Relaxed structures: F-43m BeTe(110) on Fd-3m La2Zr2O7(110)

4 cells of BeTe(110) on 1 of La2Zr2O7(110), with [1-10] along [1-10]; the film is strained by −4.5% and −4.5% in the plane and +2.8% along its normal. The learned potential PET-MAD placed the film on the substrate, for up to three pairs of terminations. DFT then relaxed up to 6 Å on each side of the interface, with the rest of the substrate held and the rest of the film rigid, and the same atoms of each slab alone.

The interface (40 Be, 20 La, 70 O, 40 Te and 20 Zr atoms), relaxed in r2SCAN+rVV10:
190
Lattice="7.6252 0 0 0 10.7837 0 0 0 53.76" pbc="T T F"
O 1.7 8.136 6.924
O 5.925 8.134 6.929
Zr 0 9.255 7.25
La 3.809 9.623 7.152
O 1.493 0.008 7.476
O 6.132 0.007 7.476
O 3.814 0.68 8.797
La 1.927 6.744 8.93
La 5.697 6.744 8.924
O 0 2.134 9.018
O 3.813 5.228 9.007
O 3.81 8.34 8.963
Zr 1.81 1.202 9.093
Zr 5.815 1.199 9.092
O 0 5.549 9.076
O 0.003 8.571 9.083
O 2.254 2.711 10.469
O 5.368 2.712 10.465
O 1.597 10.747 10.615
O 6.027 10.748 10.617
Zr 3.811 4.118 10.775
La 7.624 4.053 10.77
La 3.812 9.314 11.005
Zr 0 9.361 10.996
O 2.242 5.39 11.279
O 5.381 5.387 11.284
O 1.597 8.108 11.257
O 6.028 8.105 11.253
O 3.813 0 12.815
La 1.906 1.348 12.815
La 5.719 1.348 12.815
O 0 2.696 12.815
O 3.813 3.158 12.815
O 0 5.854 12.815
Zr 1.906 6.74 12.815
Zr 5.719 6.74 12.815
O 3.813 7.626 12.815
O 0 10.322 12.815
O 2.233 5.392 14.394
O 5.392 5.392 14.394
O 1.579 8.088 14.394
O 6.046 8.088 14.394
La 0 4.044 14.721
Zr 3.813 4.044 14.721
Zr 0 9.436 14.721
La 3.813 9.436 14.721
O 1.579 0 15.048
O 6.046 0 15.048
O 2.233 2.696 15.048
O 5.392 2.696 15.048
O 3.813 0.462 16.627
Zr 1.906 1.348 16.627
Zr 5.719 1.348 16.627
O 0 2.234 16.627
O 3.813 4.93 16.627
O 0 5.392 16.627
La 1.906 6.74 16.627
La 5.719 6.74 16.627
O 3.813 8.088 16.627
O 0 8.55 16.627
O 1.579 0 18.207
O 6.046 0 18.207
O 2.233 2.696 18.207
O 5.392 2.696 18.207
La 0 4.044 18.534
Zr 3.813 4.044 18.534
Zr 0 9.436 18.534
La 3.813 9.436 18.534
O 2.233 5.392 18.86
O 5.392 5.392 18.86
O 1.579 8.088 18.86
O 6.046 8.088 18.86
O 3.813 0 20.44
La 1.906 1.348 20.44
La 5.719 1.348 20.44
O 0 2.696 20.44
O 3.813 3.158 20.44
O 0 5.854 20.44
Zr 1.906 6.74 20.44
Zr 5.719 6.74 20.44
O 3.813 7.626 20.44
O 0 10.322 20.44
O 2.238 5.411 22.001
O 5.392 5.412 22.003
O 1.584 8.101 22.016
O 6.039 8.096 22.026
La 3.807 9.318 22.289
Zr 0.001 9.351 22.297
La 0.004 4.08 22.431
Zr 3.813 4.123 22.426
O 1.603 10.765 22.608
O 6.021 10.764 22.607
O 2.235 2.738 22.702
O 5.393 2.737 22.699
Zr 1.83 1.263 24.089
Zr 5.795 1.263 24.087
O 0 2.162 24.214
O 3.817 5.16 24.225
O 0.005 5.557 24.153
O 3.813 0.706 24.35
O 3.809 8.219 24.308
O 0.003 8.571 24.27
La 1.958 6.642 24.412
La 5.679 6.658 24.369
O 1.539 10.738 25.601
O 6.087 10.738 25.6
Zr 0 9.459 26.04
La 3.815 9.679 26.121
O 1.709 8.282 26.567
O 5.917 8.279 26.559
Be 5.805 7.45 27.843
Be 1.818 7.46 27.856
Te 3.809 6.095 27.971
Te 0.001 5.92 28.069
Te 0.003 1.056 28.241
Te 3.815 1.296 28.235
Be 1.843 2.279 28.864
Be 5.788 2.279 28.864
Te 1.909 9.047 30.108
Te 5.724 9.045 30.106
Be 0.002 5.226 30.348
Be 3.814 5.25 30.251
Be 0.003 10.468 30.308
Be 3.818 10.477 30.251
Te 1.91 3.845 30.529
Te 5.719 3.845 30.528
Te 0.003 1.013 32.35
Te 3.815 0.993 32.33
Te 3.815 6.511 32.345
Be 1.919 7.931 32.298
Be 5.711 7.932 32.297
Be 1.919 2.412 32.444
Be 5.711 2.412 32.444
Te 0.003 6.535 32.37
Te 1.907 3.768 34.412
Te 5.72 3.768 34.412
Be 0.001 5.176 34.413
Be 3.814 5.176 34.413
Te 1.907 9.16 34.412
Te 5.72 9.16 34.412
Be 0.001 10.568 34.413
Be 3.814 10.568 34.413
Te 0.001 1.073 36.464
Te 3.814 1.073 36.464
Be 1.907 2.481 36.465
Be 5.72 2.481 36.465
Te 0.001 6.464 36.464
Te 3.814 6.464 36.464
Be 1.907 7.872 36.465
Be 5.72 7.872 36.465
Te 1.907 3.768 38.515
Te 5.72 3.768 38.515
Be 0.001 5.176 38.516
Be 3.814 5.176 38.516
Te 1.907 9.16 38.515
Te 5.72 9.16 38.515
Be 0.001 10.568 38.516
Be 3.814 10.568 38.516
Te 0.001 1.073 40.566
Te 3.814 1.073 40.566
Be 1.907 2.481 40.568
Be 5.72 2.481 40.568
Te 0.001 6.464 40.566
Te 3.814 6.464 40.566
Be 1.907 7.872 40.568
Be 5.72 7.872 40.568
Te 1.909 3.752 42.625
Te 5.721 3.752 42.625
Be 0.002 5.16 42.58
Be 3.815 5.16 42.58
Te 1.909 9.144 42.625
Te 5.721 9.144 42.625
Be 0.002 10.552 42.58
Be 3.815 10.552 42.58
Te 0.004 1.061 44.614
Te 3.817 1.061 44.614
Te 0.004 6.452 44.614
Te 3.817 6.452 44.614
Be 1.91 2.491 44.741
Be 5.723 2.491 44.741
Be 1.91 7.883 44.741
Be 5.723 7.883 44.741
Be 0 4.728 46.216
Be 3.813 4.728 46.216
Be 0 10.12 46.216
Be 3.813 10.12 46.216
Te 1.907 3.607 46.917
Te 5.72 3.607 46.917
Te 1.907 8.999 46.917
Te 5.72 8.999 46.917

The strained slab of F-43m BeTe(110) alone (40 Be and 40 Te atoms), relaxed in r2SCAN+rVV10:
80
Lattice="7.6252 0 0 0 10.7837 0 0 0 32" pbc="T T F"
Te 0.002 0.926 6.562
Te 3.815 0.926 6.561
Te 0.002 6.317 6.562
Te 3.815 6.318 6.562
Be 1.908 2.067 7.248
Be 5.721 2.067 7.248
Be 1.909 7.46 7.248
Be 5.721 7.459 7.248
Be 0.002 5.194 8.747
Be 3.815 5.194 8.746
Be 0.002 10.586 8.746
Be 3.815 10.586 8.746
Te 1.908 3.771 8.865
Te 5.721 3.771 8.865
Te 1.908 9.164 8.866
Te 5.721 9.164 8.865
Te 0.003 1.063 10.853
Te 3.815 1.063 10.853
Be 1.909 2.475 10.904
Be 5.721 2.475 10.904
Te 0.003 6.455 10.854
Te 3.816 6.455 10.854
Be 1.909 7.867 10.904
Be 5.722 7.867 10.904
Te 1.909 3.775 12.922
Te 5.722 3.775 12.922
Be 0.003 5.183 12.924
Be 3.815 5.183 12.924
Te 1.909 9.167 12.922
Te 5.722 9.167 12.922
Be 0.003 10.575 12.924
Be 3.815 10.575 12.924
Te 0.003 1.079 14.974
Te 3.816 1.079 14.974
Be 1.909 2.487 14.975
Be 5.722 2.487 14.975
Te 0.003 6.471 14.974
Te 3.816 6.471 14.974
Be 1.909 7.879 14.975
Be 5.722 7.879 14.975
Te 1.909 3.775 17.026
Te 5.722 3.775 17.026
Be 0.003 5.183 17.026
Be 3.815 5.183 17.026
Te 1.909 9.167 17.026
Te 5.722 9.167 17.026
Be 0.003 10.575 17.026
Be 3.815 10.575 17.026
Te 0.003 1.079 19.077
Te 3.816 1.079 19.077
Be 1.909 2.487 19.078
Be 5.722 2.487 19.078
Te 0.003 6.471 19.077
Te 3.816 6.471 19.077
Be 1.909 7.879 19.078
Be 5.722 7.879 19.078
Te 1.91 3.758 21.136
Te 5.723 3.758 21.136
Be 0.004 5.166 21.09
Be 3.816 5.166 21.09
Te 1.91 9.15 21.136
Te 5.723 9.15 21.136
Be 0.004 10.558 21.09
Be 3.816 10.558 21.09
Te 0.006 1.067 23.125
Te 3.818 1.067 23.125
Te 0.006 6.459 23.125
Te 3.818 6.459 23.125
Be 1.912 2.497 23.252
Be 5.725 2.497 23.252
Be 1.912 7.889 23.252
Be 5.725 7.889 23.252
Be 0.002 4.734 24.727
Be 3.814 4.734 24.727
Be 0.002 10.126 24.727
Be 3.814 10.126 24.727
Te 1.909 3.614 25.427
Te 5.721 3.614 25.427
Te 1.909 9.005 25.427
Te 5.721 9.005 25.427
